Relaxed structures: CuPd(110) on HfO2(111) (baddeleyite structure)

The metal film is strained to fit the substrate, and the learned potential PET-MAD placed it. DFT then relaxed the substrate's upper half and the film's two nearest planes, with the rest of the film rigid.

The substrate's slab alone (12 Hf and 24 O atoms), relaxed in r2SCAN+rVV10:
36
Lattice="7.2666 0 0 -3.1012 6.7019 0 0 0 26.8864" pbc="T T F"
O 3.306 3.54 5.5
O -1.061 2.864 5.762
O 1.013 5.406 5.832
O -2.454 6.222 6.024
Hf 2.962 5.239 6.432
Hf -0.739 4.831 6.505
Hf 4.325 2.302 6.684
Hf 0.366 1.568 6.77
O 5.73 0.674 7.08
O 2.417 1.566 7.152
O 4.611 4.088 7.614
O 0.294 3.426 7.744
O -0.493 5.786 8.302
O 2.439 5.121 8.471
O 0.431 0.906 8.705
O 4.34 1.839 8.887
Hf 5.83 0.379 9.336
Hf 2.438 0.87 9.251
Hf 0.58 4.411 9.484
Hf 3.976 3.911 9.625
O 2.12 2.938 9.939
O -1.277 3.876 10.133
O 0.872 6.367 10.354
O 3.803 5.709 10.532
O 6.12 1.36 11.09
O 1.801 0.697 11.213
O 4.008 3.23 11.7
O 0.701 4.105 11.739
Hf 2.099 2.476 12.145
Hf -1.201 3.216 12.067
Hf 4.056 6.659 12.323
Hf 0.361 6.244 12.393
O -1.483 5.262 12.807
O 2.307 6.079 13.001
O 0.22 1.923 13.073
O 3.118 1.24 13.326

The strained film alone (16 Cu and 16 Pd atoms), relaxed in r2SCAN+rVV10:
32
Lattice="7.2666 0 0 -3.1012 6.7019 0 0 0 26.8864" pbc="T T F"
Cu 2.854 0.4 15.503
Pd 5.191 1.238 15.458
Cu 0.262 2.076 15.503
Pd 2.599 2.914 15.458
Cu 4.937 3.751 15.503
Pd 0.007 4.589 15.458
Cu 2.345 5.427 15.503
Pd -2.585 6.265 15.458
Cu 6.488 0.401 17.53
Cu 3.896 2.076 17.53
Cu 1.304 3.752 17.53
Cu -1.288 5.427 17.53
Pd 1.558 1.239 17.555
Pd -1.033 2.914 17.555
Pd 3.641 4.59 17.555
Pd 1.049 6.265 17.555
Cu 2.856 0.403 19.638
Pd 5.193 1.24 19.638
Cu 0.264 2.078 19.638
Pd 2.601 2.916 19.638
Cu 4.938 3.753 19.638
Pd 0.009 4.591 19.638
Cu 2.347 5.429 19.638
Pd -2.583 6.267 19.638
Cu 6.489 0.403 21.735
Pd 1.56 1.24 21.735
Cu 3.897 2.078 21.735
Pd -1.032 2.916 21.735
Cu 1.305 3.754 21.735
Pd 3.642 4.591 21.735
Cu -1.287 5.429 21.735
Pd 1.051 6.267 21.735
